Relaxed point defects in Mg5InAl9Te20 (P1)

Each is one defect in a periodic cell, named by the atoms that it adds and removes. Nearby atoms may have rearranged, and its site needn't be the most stable one. Unless it was free, the lattice is the bulk crystal's, which may come from another functional.

One Te vacancy (Al18In2Mg10Te39, charge +2), relaxed in r2SCAN+rVV10:
69
Lattice="0.001 0.0033 -11.9606 0.0052 13.7598 -0.0035 13.7687 0.0052 -0.0008" pbc="T T T"
Al 1.381 4.069 -11.96
Mg 0.053 0.172 -11.869
Al 9.678 1.331 -11.92
Mg 5.475 2.71 -11.868
Mg 8.225 11.043 -11.869
Al 4.111 12.558 -11.797
Te 13.101 4.701 -10.546
Te 11.668 0.862 -10.252
Te 7.685 1.97 -10.319
Te 3.335 3.584 -10.301
Te 8.973 6.31 -10.342
Te 4.934 7.373 -10.334
Te 10.459 10.181 -10.285
Te 6.087 11.78 -10.262
Te 2.072 12.97 -10.221
Al 8.304 4.139 -8.995
Al 11.068 12.431 -8.974
Al 2.719 1.421 -8.925
Al 5.456 9.628 -8.92
Mg 13.665 6.385 -8.502
Te 6.138 4.808 -7.666
Te 7.685 8.999 -7.676
Te 8.823 12.995 -7.658
Te 4.923 0.789 -7.644
Te 10.508 3.584 -7.599
Te 3.234 10.156 -7.642
Te 13.171 11.711 -7.58
Te 0.569 2.056 -7.543
Te 2.368 6.162 -7.457
Te 11.444 7.539 -7.476
Al 5.576 2.784 -6.073
Mg 4.14 12.345 -6.101
In 9.628 1.408 -6.027
Mg 6.909 6.907 -5.982
Al 8.175 10.991 -6.007
Al 0.005 13.752 -6.033
Al 10.936 5.57 -5.859
Al 2.796 8.205 -5.921
Mg 12.346 9.623 -5.899
Mg 1.458 4.097 -5.837
Te 6.187 11.494 -4.468
Te 11.758 0.56 -4.376
Te 7.543 2.271 -4.42
Te 10.173 10.476 -4.37
Te 2.023 13.19 -4.439
Te 3.631 3.217 -4.34
Te 12.981 4.916 -4.312
Te 8.918 6.041 -4.256
Te 4.804 7.685 -4.272
Te 0.777 8.824 -4.335
Al 4.233 5.417 -3.078
Al 9.522 8.294 -3.075
Al 1.38 11.029 -3.108
Al 12.356 2.753 -2.955
Mg 6.9 13.703 -2.958
Te 0.843 2.14 -1.72
Te 1.99 6.07 -1.723
Te 11.757 7.769 -1.726
Te 3.599 10.633 -1.661
Te 13.094 11.857 -1.676
Te 10.172 3.314 -1.632
Te 6.302 4.819 -1.563
Te 4.61 0.654 -1.524
Te 7.446 8.89 -1.542
Te 9.178 13.064 -1.5
In 3.451 8.136 -0.575
Al 11.789 10.028 -0.499
Mg 10.994 5.524 -0.133
Al 7.003 6.81 -0.008

One Te vacancy (Al18In2Mg10Te39, charge -2), relaxed in r2SCAN+rVV10:
69
Lattice="0.001 0.0033 -11.9606 0.0052 13.7598 -0.0035 13.7687 0.0052 -0.0008" pbc="T T T"
Al 9.692 1.325 -11.956
Mg 8.284 11.039 -11.956
Al 4.088 12.388 -11.952
Mg 5.465 2.726 -11.94
Al 12.63 9.284 -11.473
In 2.28 8.365 -11.391
Te 7.682 1.981 -10.365
Te 3.328 3.558 -10.352
Te 13.2 4.804 -10.43
Te 9.003 6.268 -10.419
Te 5.013 7.419 -10.36
Te 6.11 11.792 -10.352
Te 11.681 0.853 -10.291
Te 10.344 10.272 -10.296
Te 2.104 12.96 -10.304
Mg 13.72 7.42 -9.481
Al 2.742 1.388 -8.997
Al 8.294 4.159 -9.03
Al 5.528 9.596 -9.007
Al 11.027 12.401 -9.015
Te 6.123 4.789 -7.682
Te 2.058 6.405 -7.713
Te 3.32 10.211 -7.686
Te 4.901 0.763 -7.612
Te 0.615 2.005 -7.559
Te 10.496 3.583 -7.619
Te 11.539 7.56 -7.602
Te 7.706 9.008 -7.65
Te 13.151 11.724 -7.601
Te 8.833 13.004 -7.612
Al 5.534 2.801 -6.07
Mg 1.418 4.277 -6.08
In 9.625 1.427 -6.001
Al 11.04 5.637 -5.961
Mg 6.893 6.907 -5.996
Al 2.759 8.219 -6.028
Al 8.221 10.959 -5.965
Mg 4.11 12.33 -6.035
Al 0.054 13.713 -6.02
Mg 12.352 9.583 -5.937
Te 11.791 0.543 -4.372
Te 7.508 2.296 -4.412
Te 3.543 3.38 -4.446
Te 13.024 4.901 -4.381
Te 4.759 7.683 -4.373
Te 0.792 8.85 -4.374
Te 6.206 11.504 -4.449
Te 9.017 6.12 -4.345
Te 10.24 10.479 -4.343
Te 1.978 13.087 -4.345
Al 12.395 2.759 -2.995
Al 4.154 5.517 -2.998
Al 9.665 8.291 -2.968
Mg 6.88 13.724 -2.957
Al 1.394 10.931 -2.863
Te 0.785 2.07 -1.67
Te 10.202 3.309 -1.666
Te 4.594 0.633 -1.552
Te 6.306 4.857 -1.606
Te 2.029 6.121 -1.609
Te 11.788 7.676 -1.598
Te 7.484 8.884 -1.62
Te 9.183 13.105 -1.573
Te 3.557 10.295 -1.499
Te 13.064 11.377 -1.349
Al 1.343 4.113 -0.067
Mg 11.111 5.448 -0.126
Al 6.964 6.873 -0.018
Mg 13.753 13.708 -0.016

One Te vacancy (Al18In2Mg10Te39, charge +1, atomic moments summing to 0.5 μB), relaxed in r2SCAN+rVV10:
69
Lattice="0.001 0.0033 -11.9606 0.0052 13.7598 -0.0035 13.7687 0.0052 -0.0008" pbc="T T T"
Mg 0.04 0.137 -11.856
Al 9.665 1.333 -11.916
Al 6.944 6.837 -11.864
Mg 8.207 11.062 -11.856
Mg 5.484 2.771 -11.841
Al 4.09 12.575 -11.838
Te 13.102 4.656 -10.564
Te 11.658 0.864 -10.25
Te 7.682 1.97 -10.307
Te 3.317 3.611 -10.299
Te 8.992 6.293 -10.336
Te 4.903 7.392 -10.258
Te 10.444 10.174 -10.281
Te 6.057 11.783 -10.272
Te 2.076 12.981 -10.215
Al 8.308 4.139 -8.988
Al 11.054 12.429 -8.98
Al 2.722 1.437 -8.938
Al 5.456 9.608 -8.929
Mg 13.675 6.374 -8.552
Te 6.138 4.782 -7.66
Te 7.7 9.025 -7.668
Te 8.82 13.001 -7.653
Te 4.913 0.78 -7.639
Te 0.567 2.072 -7.553
Te 10.507 3.581 -7.59
Te 3.241 10.177 -7.631
Te 13.154 11.719 -7.584
Te 11.472 7.531 -7.468
Te 2.35 6.163 -7.444
Al 5.578 2.767 -6.063
Mg 4.138 12.342 -6.075
Al 13.767 0.014 -6.047
In 9.618 1.413 -6.017
Mg 6.906 6.912 -6.019
Al 8.17 11.003 -5.993
Al 10.938 5.565 -5.852
Al 2.774 8.225 -5.929
Mg 12.358 9.622 -5.889
Mg 1.451 4.102 -5.817
Te 2.003 13.205 -4.455
Te 11.752 0.553 -4.386
Te 7.539 2.271 -4.4
Te 10.175 10.472 -4.366
Te 6.191 11.494 -4.442
Te 3.63 3.198 -4.345
Te 12.965 4.907 -4.295
Te 8.906 6.054 -4.267
Te 4.781 7.629 -4.313
Te 0.777 8.842 -4.319
Al 9.521 8.293 -3.06
Al 1.383 11.056 -3.083
Al 4.144 5.394 -3.028
Al 12.355 2.734 -2.946
Mg 6.872 13.711 -2.931
Te 0.823 2.085 -1.712
Te 1.936 6.063 -1.711
Te 11.759 7.753 -1.72
Te 13.054 11.855 -1.681
Te 10.162 3.308 -1.635
Te 3.528 10.698 -1.643
Te 4.628 0.732 -1.491
Te 6.285 4.864 -1.542
Te 7.462 8.883 -1.502
Te 9.164 13.071 -1.498
In 4.041 7.992 -1.007
Al 11.798 10.008 -0.485
Al 1.388 4.071 -0.058
Mg 10.999 5.506 -0.128

One Te vacancy (Al18In2Mg10Te39, charge -1, atomic moments summing to 0.5 μB), loosely relaxed in r2SCAN+rVV10:
69
Lattice="0.001 0.0033 -11.9606 0.0052 13.7598 -0.0035 13.7687 0.0052 -0.0008" pbc="T T T"
Mg 0.015 13.744 -11.954
Al 9.692 1.318 -11.94
Mg 5.456 2.71 -11.948
Mg 8.356 10.996 -11.911
Al 4.117 12.384 -11.932
Al 12.636 9.426 -11.758
In 2.116 8.374 -11.482
Te 7.673 1.976 -10.362
Te 3.319 3.559 -10.359
Te 13.163 4.79 -10.436
Te 8.902 6.297 -10.4
Te 4.86 7.473 -10.4
Te 11.69 0.841 -10.279
Te 10.502 10.203 -10.288
Te 6.143 11.772 -10.347
Te 2.125 12.956 -10.296
Mg 0.05 7.239 -9.305
Al 2.746 1.393 -8.987
Al 8.253 4.157 -9.021
Al 5.495 9.603 -9
Al 11.087 12.389 -8.991
Te 10.481 3.579 -7.652
Te 6.09 4.805 -7.676
Te 2.17 6.355 -7.652
Te 7.697 9.001 -7.672
Te 3.303 10.228 -7.668
Te 4.915 0.785 -7.613
Te 0.607 2.011 -7.567
Te 11.559 7.57 -7.62
Te 13.204 11.724 -7.578
Te 8.857 12.971 -7.63
Al 5.529 2.816 -6.054
In 9.626 1.421 -6.026
Mg 1.426 4.236 -6.05
Al 11.052 5.616 -5.988
Mg 6.898 6.907 -5.99
Al 2.788 8.238 -6.003
Al 8.211 10.945 -5.971
Mg 4.135 12.354 -6.041
Al 0.068 13.732 -6.005
Mg 12.363 9.593 -5.936
Te 11.787 0.55 -4.376
Te 7.52 2.287 -4.419
Te 3.546 3.375 -4.404
Te 13.02 4.899 -4.39
Te 9.043 6.123 -4.357
Te 0.799 8.849 -4.371
Te 6.208 11.498 -4.443
Te 4.777 7.706 -4.346
Te 10.237 10.468 -4.348
Te 2.015 13.127 -4.342
Al 12.377 2.765 -2.99
Al 4.137 5.54 -2.992
Al 9.659 8.292 -2.968
Al 1.419 10.958 -2.927
Mg 6.914 13.71 -2.949
Te 0.784 2.084 -1.68
Te 4.607 0.602 -1.562
Te 10.187 3.31 -1.647
Te 6.279 4.864 -1.609
Te 1.978 6.138 -1.605
Te 11.814 7.628 -1.621
Te 7.491 8.896 -1.6
Te 13.054 11.491 -1.478
Te 9.203 13.079 -1.538
Te 3.488 10.253 -1.436
Al 1.328 4.107 -0.061
Mg 11.024 5.456 -0.078
Al 6.865 6.889 -0.021

One Al vacancy (Al17In2Mg10Te40, charge -3), relaxed in r2SCAN+rVV10:
69
Lattice="0.001 0.0033 -11.9606 0.0052 13.7598 -0.0035 13.7687 0.0052 -0.0008" pbc="T T T"
Mg 0.019 0.025 -11.948
Al 9.645 1.352 -11.928
Mg 10.909 5.588 -11.935
In 2.833 8.203 -11.878
Al 4.128 12.419 -11.897
Te 13.087 4.654 -10.467
Te 5.067 7.471 -10.507
Te 3.344 3.569 -10.358
Te 8.775 6.271 -10.431
Te 0.633 9.162 -10.413
Te 10.439 10.215 -10.357
Te 11.674 0.829 -10.295
Te 7.662 1.956 -10.322
Te 6.113 11.769 -10.317
Te 2.11 12.967 -10.277
Al 8.328 4.207 -9.073
Al 2.747 1.419 -8.989
Mg 13.77 6.856 -8.954
Al 5.413 9.551 -9.028
Al 11.062 12.379 -9.023
Te 6.14 4.788 -7.659
Te 7.651 8.99 -7.687
Te 4.911 0.801 -7.611
Te 0.586 2.013 -7.581
Te 10.476 3.551 -7.587
Te 3.3 10.201 -7.578
Te 13.166 11.743 -7.568
Te 8.847 12.968 -7.647
Te 2.287 6.227 -7.543
Te 11.491 7.517 -7.541
In 9.567 1.415 -6
Al 5.528 2.836 -6.036
Mg 1.407 4.166 -5.967
Mg 6.903 6.895 -5.972
Al 8.197 10.935 -6.006
Mg 4.164 12.36 -6.049
Al 0.018 13.754 -6.01
Al 10.95 5.588 -5.91
Al 2.833 8.183 -5.94
Mg 12.357 9.574 -5.945
Te 11.763 0.577 -4.366
Te 7.511 2.338 -4.366
Te 3.522 3.291 -4.396
Te 12.986 4.888 -4.361
Te 0.8 8.855 -4.367
Te 10.237 10.49 -4.413
Te 6.234 11.544 -4.45
Te 2.013 13.163 -4.398
Te 9 6.157 -4.28
Te 4.791 7.634 -4.283
Al 1.399 11.008 -2.991
Al 12.349 2.771 -2.943
Al 4.256 5.388 -2.94
Al 9.554 8.402 -2.918
Mg 6.896 13.752 -2.932
Te 0.799 2.112 -1.681
Te 1.968 6.09 -1.663
Te 11.812 7.682 -1.669
Te 12.998 11.686 -1.667
Te 10.194 3.358 -1.6
Te 3.582 10.409 -1.62
Te 4.592 0.62 -1.524
Te 6.289 4.901 -1.544
Te 7.516 8.772 -1.502
Te 9.172 13.108 -1.522
Mg 5.523 2.789 -0.054
Al 12.407 9.656 -0.074
Mg 8.236 10.929 -0.076
Al 1.33 4.107 -0.012

One Al vacancy (Al17In2Mg10Te40, charge -2, atomic moments summing to 0.6 μB), relaxed in r2SCAN+rVV10:
69
Lattice="0.001 0.0033 -11.9606 0.0052 13.7598 -0.0035 13.7687 0.0052 -0.0008" pbc="T T T"
Mg 10.979 5.546 -11.958
Mg 0.019 0.027 -11.947
Al 9.656 1.347 -11.932
In 2.8 8.213 -11.887
Al 4.112 12.429 -11.899
Te 8.84 6.342 -10.454
Te 5.08 7.523 -10.545
Te 3.35 3.564 -10.358
Te 13.102 4.631 -10.44
Te 0.631 9.168 -10.397
Te 10.443 10.213 -10.352
Te 11.669 0.827 -10.288
Te 7.657 1.963 -10.34
Te 6.112 11.806 -10.317
Te 2.104 12.967 -10.27
Al 8.278 4.218 -9.113
Al 2.75 1.414 -8.979
Al 5.424 9.589 -9.024
Al 11.056 12.382 -9.01
Mg 0.006 6.846 -8.947
Te 6.122 4.811 -7.68
Te 7.652 8.993 -7.686
Te 4.911 0.79 -7.596
Te 0.586 2.015 -7.579
Te 10.441 3.581 -7.625
Te 2.305 6.232 -7.553
Te 11.469 7.513 -7.559
Te 3.308 10.206 -7.577
Te 13.156 11.735 -7.559
Te 8.835 12.963 -7.635
In 9.563 1.429 -6.023
Al 5.531 2.839 -6.047
Mg 1.421 4.167 -5.97
Mg 6.891 6.901 -5.973
Al 8.2 10.925 -5.992
Mg 4.168 12.347 -6.02
Al 0.019 13.754 -6.013
Al 10.947 5.586 -5.919
Al 2.836 8.186 -5.942
Mg 12.347 9.566 -5.945
Te 11.747 0.59 -4.385
Te 7.509 2.326 -4.378
Te 3.541 3.305 -4.389
Te 12.983 4.895 -4.376
Te 0.796 8.849 -4.376
Te 10.223 10.458 -4.379
Te 6.241 11.492 -4.41
Te 2.009 13.171 -4.395
Te 8.982 6.124 -4.281
Te 4.791 7.631 -4.275
Al 12.346 2.779 -2.953
Al 1.389 11.009 -3.007
Al 4.255 5.399 -2.919
Al 9.601 8.331 -2.923
Mg 6.886 13.743 -2.936
Te 0.794 2.114 -1.689
Te 1.96 6.087 -1.656
Te 11.835 7.67 -1.651
Te 12.995 11.69 -1.674
Te 10.181 3.355 -1.609
Te 3.564 10.412 -1.615
Te 4.572 0.614 -1.549
Te 6.3 4.885 -1.524
Te 9.177 13.109 -1.539
Te 7.54 8.738 -1.443
Mg 5.5 2.758 -0.06
Al 12.417 9.674 -0.07
Al 1.333 4.094 -0.008
Mg 8.254 10.982 -0.03

One In vacancy (Al18InMg10Te40, charge -2, atomic moments summing to 0.6 μB), relaxed in r2SCAN+rVV10:
69
Lattice="0.001 0.0033 -11.9606 0.0052 13.7598 -0.0035 13.7687 0.0052 -0.0008" pbc="T T T"
Mg 13.741 0.042 -11.956
Al 1.293 4.048 -11.958
Al 9.703 1.334 -11.914
Mg 5.494 2.688 -11.919
Mg 8.336 11.072 -11.885
Al 4.162 12.48 -11.94
Te 3.326 3.563 -10.363
Te 13.081 4.625 -10.402
Te 8.921 6.256 -10.355
Te 4.88 7.46 -10.384
Te 0.648 9.163 -10.412
Te 7.683 1.985 -10.333
Te 10.496 10.209 -10.327
Te 6.121 11.795 -10.311
Te 2.133 12.996 -10.339
Te 11.672 0.805 -10.241
Al 2.729 1.41 -8.954
Al 8.249 4.13 -8.905
Mg 13.749 6.858 -8.927
Al 5.494 9.639 -8.945
Al 10.997 12.386 -8.885
Te 6 4.867 -7.727
Te 7.678 8.951 -7.676
Te 4.916 0.817 -7.629
Te 0.589 1.994 -7.551
Te 3.314 10.212 -7.6
Te 13.201 11.724 -7.561
Te 2.262 6.223 -7.509
Te 11.459 7.449 -7.5
Te 8.924 13.057 -7.517
Te 10.063 3.303 -7.18
Al 5.575 2.858 -6.07
Al 8.247 11.018 -6.104
Mg 6.896 6.868 -5.981
Mg 12.332 9.585 -5.956
Mg 4.19 12.383 -6.044
Mg 1.384 4.133 -5.933
Al 10.927 5.465 -5.912
Al 2.798 8.21 -5.948
Al 13.711 13.757 -5.936
Te 7.694 2.421 -4.678
Te 11.657 0.658 -4.529
Te 6.278 11.534 -4.484
Te 3.582 3.317 -4.37
Te 0.788 8.856 -4.362
Te 10.208 10.471 -4.384
Te 2.038 13.173 -4.42
Te 12.978 4.893 -4.336
Te 8.971 6.128 -4.255
Te 4.798 7.692 -4.296
Mg 7.059 0.096 -3.18
Al 12.369 2.649 -3.059
Al 4.188 5.481 -3.018
Al 9.622 8.332 -3.003
Al 1.38 11.048 -3.038
Te 0.813 2.1 -1.691
Te 1.957 6.07 -1.655
Te 3.601 10.456 -1.67
Te 12.978 11.701 -1.707
Te 4.738 0.627 -1.619
Te 10.23 3.3 -1.631
Te 6.3 4.837 -1.589
Te 11.79 7.679 -1.638
Te 7.49 8.918 -1.542
Te 9.184 13.118 -1.539
Mg 11.031 5.46 -0.081
In 2.734 8.293 -0.074
Al 12.421 9.706 -0.083
Al 6.941 6.853 -0.023

One interstitial Te atom (Al18In2Mg10Te41, charge -2), loosely relaxed in r2SCAN+rVV10:
71
Lattice="0.001 0.0033 -11.9606 0.0052 13.7598 -0.0035 13.7687 0.0052 -0.0008" pbc="T T T"
Al 9.696 1.366 -11.958
Al 4.061 12.517 -11.947
Mg 13.644 13.589 -11.901
Mg 11.002 5.474 -11.828
In 2.78 8.426 -11.825
Al 1.046 3.812 -11.724
Te 7.589 1.957 -10.465
Te 8.633 6.286 -10.47
Te 0.476 9.083 -10.443
Te 10.357 10.146 -10.424
Te 6.098 11.953 -10.378
Te 3.265 3.462 -10.301
Te 2.068 12.883 -10.292
Te 11.606 0.73 -10.231
Te 12.867 4.37 -10.06
Te 4.959 7.773 -10.076
Al 8.106 4.127 -9.108
Mg 13.664 6.752 -8.971
Al 10.98 12.268 -9.002
Al 2.719 1.297 -8.945
Al 5.491 9.936 -8.813
Te 10.247 3.529 -7.683
Te 5.969 4.744 -7.721
Te 7.734 9.165 -7.705
Te 8.786 12.97 -7.674
Te 4.913 0.713 -7.602
Te 2.239 6.252 -7.609
Te 11.376 7.564 -7.635
Te 13.088 11.624 -7.565
Te 0.607 1.9 -7.528
Te 3.237 10.324 -7.517
Mg 6.904 6.936 -6.265
Al 5.498 2.756 -6.069
Al 10.847 5.563 -6.096
In 9.682 1.32 -6.015
Mg 1.402 4.148 -6.046
Al 2.768 8.198 -6.002
Al 13.625 13.671 -5.991
Mg 12.307 9.482 -5.885
Al 8.21 11.029 -5.944
Mg 4.092 12.417 -5.908
Te 12.912 4.953 -4.668
Te 7.527 2.216 -4.503
Te 8.881 6.14 -4.475
Te 4.896 7.72 -4.524
Te 11.785 0.712 -4.372
Te 3.546 3.356 -4.384
Te 6.21 11.532 -4.402
Te 1.889 13.157 -4.374
Te 0.798 8.762 -4.311
Te 10.182 10.462 -4.322
Al 4.723 5.418 -3.288
Al 9.356 8.316 -3.038
Al 1.333 10.984 -3.017
Mg 6.887 13.76 -2.932
Al 12.858 3.672 -2.349
Te 6.817 4.563 -1.858
Te 11.476 7.626 -1.674
Te 12.896 11.595 -1.733
Te 4.55 0.674 -1.62
Te 10.344 3.381 -1.616
Te 7.235 8.874 -1.6
Te 3.551 10.485 -1.638
Te 0.784 1.85 -1.53
Te 0.665 5.641 -1.523
Te 9.17 13.115 -1.549
Te 3.909 6.125 -0.935
Al 6.505 6.727 -0.193
Al 12.294 9.597 -0.165
Mg 5.404 2.826 -0.116
Mg 8.196 11.003 -0.035

One interstitial Te atom (Al18In2Mg10Te41, charge -1, atomic moments summing to 0.6 μB), loosely relaxed in r2SCAN+rVV10:
71
Lattice="0.001 0.0033 -11.9606 0.0052 13.7598 -0.0035 13.7687 0.0052 -0.0008" pbc="T T T"
Mg 10.913 5.491 -11.873
In 2.795 8.508 -11.918
Al 4.08 12.529 -11.933
Mg 13.66 13.588 -11.927
Al 1.033 3.676 -11.616
Te 0.491 9.065 -10.483
Te 7.618 1.964 -10.449
Te 8.65 6.313 -10.428
Te 10.376 10.149 -10.409
Te 6.109 11.901 -10.377
Te 11.625 0.728 -10.251
Te 2.072 12.892 -10.296
Te 3.267 3.484 -10.25
Te 4.887 7.66 -10.158
Te 12.765 4.36 -10.081
Al 8.161 4.126 -9.082
Mg 13.665 6.741 -8.978
Al 10.996 12.28 -8.992
Al 2.735 1.288 -8.924
Al 5.508 9.838 -8.873
Te 6 4.728 -7.73
Te 7.756 9.134 -7.741
Te 8.805 13 -7.663
Te 4.937 0.697 -7.615
Te 0.598 1.917 -7.552
Te 10.304 3.533 -7.628
Te 2.237 6.237 -7.614
Te 11.409 7.561 -7.596
Te 3.249 10.275 -7.593
Te 13.102 11.639 -7.549
Mg 6.954 6.91 -6.272
Al 5.519 2.739 -6.081
In 9.692 1.332 -5.963
Mg 1.427 4.125 -6.049
Al 10.914 5.572 -6.031
Al 2.77 8.196 -6.022
Al 8.197 11.026 -5.985
Mg 4.096 12.373 -5.965
Al 13.632 13.695 -5.99
Mg 12.33 9.5 -5.86
Te 13.008 5.007 -4.583
Te 4.928 7.752 -4.571
Te 7.521 2.251 -4.466
Te 3.571 3.343 -4.401
Te 8.9 6.108 -4.445
Te 6.212 11.539 -4.431
Te 1.921 13.171 -4.41
Te 11.822 0.75 -4.336
Te 0.828 8.76 -4.291
Te 10.161 10.467 -4.346
Al 4.689 5.466 -3.357
Al 9.328 8.325 -3.072
Al 1.341 11.013 -3.042
Mg 6.886 13.758 -2.94
Al 12.812 3.622 -2.349
Te 6.723 4.633 -1.795
Te 12.894 11.61 -1.763
Te 11.43 7.66 -1.673
Te 3.587 10.542 -1.691
Te 4.563 0.691 -1.6
Te 0.824 1.871 -1.558
Te 10.302 3.37 -1.63
Te 7.216 8.88 -1.607
Te 9.172 13.102 -1.562
Te 0.461 5.672 -1.168
Te 3.632 6.103 -1.094
Al 6.538 6.756 -0.161
Al 12.296 9.625 -0.174
Mg 5.403 2.806 -0.058
Al 9.696 1.338 -0.001
Mg 8.22 10.995 -0.037

One interstitial Mg atom (Al18In2Mg11Te40, charge +2), relaxed in r2SCAN+rVV10:
71
Lattice="0.001 0.0033 -11.9606 0.0052 13.7598 -0.0035 13.7687 0.0052 -0.0008" pbc="T T T"
Al 9.685 1.303 -11.901
Al 1.317 4.154 -11.875
In 2.729 8.259 -11.945
Mg 8.311 10.983 -11.89
Mg 5.527 2.816 -11.774
Al 4.081 12.325 -11.809
Mg 13.7 13.627 -11.834
Te 13.071 4.646 -10.387
Te 8.918 6.311 -10.368
Te 4.887 7.381 -10.352
Te 0.628 9.186 -10.396
Te 7.703 1.959 -10.28
Te 3.313 3.572 -10.293
Te 10.458 10.142 -10.306
Te 6.112 11.714 -10.283
Te 11.654 0.807 -10.213
Te 2.097 12.939 -10.236
Al 2.719 1.393 -8.953
Al 8.309 4.157 -8.989
Al 11.034 12.337 -8.987
Mg 13.748 6.886 -8.908
Al 5.482 9.56 -8.919
Te 6.129 4.801 -7.662
Te 7.705 8.943 -7.666
Te 4.916 0.775 -7.645
Te 0.563 2.005 -7.565
Te 10.509 3.573 -7.598
Te 3.285 10.146 -7.622
Te 13.145 11.689 -7.553
Te 8.807 12.927 -7.638
Te 2.288 6.222 -7.544
Te 11.452 7.513 -7.501
Mg 4.267 12.279 -6.158
In 9.6 1.386 -6.08
Al 5.622 2.764 -6.111
Al 13.7 13.75 -6.063
Mg 1.284 4.203 -6.022
Al 8.203 10.905 -5.978
Al 10.957 5.581 -5.878
Mg 6.915 6.887 -5.943
Al 2.792 8.174 -5.935
Mg 12.318 9.562 -5.893
Te 3.582 3.483 -4.497
Te 1.994 12.953 -4.544
Te 11.723 0.522 -4.374
Te 7.542 2.284 -4.413
Te 6.207 11.456 -4.434
Te 12.977 4.894 -4.304
Te 4.799 7.708 -4.287
Te 0.772 8.782 -4.348
Te 10.193 10.45 -4.33
Te 8.966 6.065 -4.248
Mg 2.802 1.32 -2.957
Al 12.245 2.75 -3.027
Al 9.602 8.278 -2.971
Mg 7.06 13.653 -3.047
Al 4.197 5.569 -2.926
Al 1.361 10.892 -2.937
Te 11.795 7.657 -1.652
Te 12.968 11.658 -1.695
Te 10.142 3.308 -1.597
Te 6.3 4.822 -1.577
Te 1.929 6.083 -1.647
Te 7.448 8.894 -1.579
Te 3.619 10.4 -1.629
Te 0.592 2.1 -1.497
Te 9.232 13.05 -1.488
Te 4.879 0.562 -1.359
Mg 11.025 5.488 -0.069
Al 12.393 9.652 -0.067
Al 6.929 6.863 -0.025

One interstitial Al atom (Al19In2Mg10Te40, charge +3), relaxed in r2SCAN+rVV10:
71
Lattice="0.001 0.0033 -11.9606 0.0052 13.7598 -0.0035 13.7687 0.0052 -0.0008" pbc="T T T"
Al 9.664 1.329 -11.949
Al 1.354 4.216 -11.903
Mg 8.301 11.007 -11.921
Al 4.029 12.349 -11.86
Mg 13.678 13.638 -11.856
Mg 5.519 2.869 -11.826
Te 13.077 4.637 -10.442
Te 8.886 6.317 -10.386
Te 4.871 7.437 -10.378
Te 0.613 9.212 -10.422
Te 6.087 11.795 -10.352
Te 11.634 0.849 -10.261
Te 7.668 1.96 -10.335
Te 3.331 3.617 -10.321
Te 10.449 10.186 -10.328
Te 2.075 12.972 -10.267
Al 2.71 1.431 -8.997
Al 8.252 4.161 -9.022
Mg 13.748 6.89 -8.953
Al 5.453 9.638 -8.965
Al 11.04 12.379 -9.011
Te 4.898 0.79 -7.683
Te 6.076 4.814 -7.674
Te 7.676 8.992 -7.723
Te 8.802 12.956 -7.67
Te 0.546 2.049 -7.627
Te 10.473 3.604 -7.645
Te 2.292 6.25 -7.561
Te 11.449 7.54 -7.557
Te 3.254 10.204 -7.645
Te 13.165 11.738 -7.575
Mg 4.284 12.308 -6.18
Al 13.659 0.067 -6.104
In 9.577 1.422 -6.121
Al 5.617 2.754 -6.139
Mg 1.223 4.247 -6.077
Mg 6.906 6.92 -6
Al 2.781 8.22 -5.966
Al 8.194 10.929 -6.015
Al 10.922 5.622 -5.93
Mg 12.296 9.597 -5.945
Te 3.512 3.431 -4.486
Te 6.193 11.451 -4.455
Te 2.001 13.082 -4.522
Te 11.702 0.549 -4.401
Te 7.53 2.327 -4.43
Te 0.769 8.883 -4.389
Te 10.184 10.482 -4.371
Te 12.953 4.953 -4.346
Te 8.946 6.103 -4.29
Te 4.775 7.68 -4.327
Al 12.241 2.789 -3.108
Mg 7.03 13.681 -3.134
Al 2.745 1.368 -3
Al 9.586 8.312 -3.009
Al 4.168 5.581 -2.918
Al 1.34 10.948 -2.92
Te 1.895 6.132 -1.691
Te 11.777 7.691 -1.684
Te 3.615 10.428 -1.679
Te 12.928 11.699 -1.722
Te 0.657 2.119 -1.571
Te 10.18 3.336 -1.624
Te 6.299 4.856 -1.618
Te 7.437 8.921 -1.606
Te 4.747 0.635 -1.484
Te 9.165 13.088 -1.533
Mg 11.013 5.532 -0.087
Al 12.374 9.678 -0.092
Al 6.913 6.9 -0.049
In 2.714 8.295 -0.01
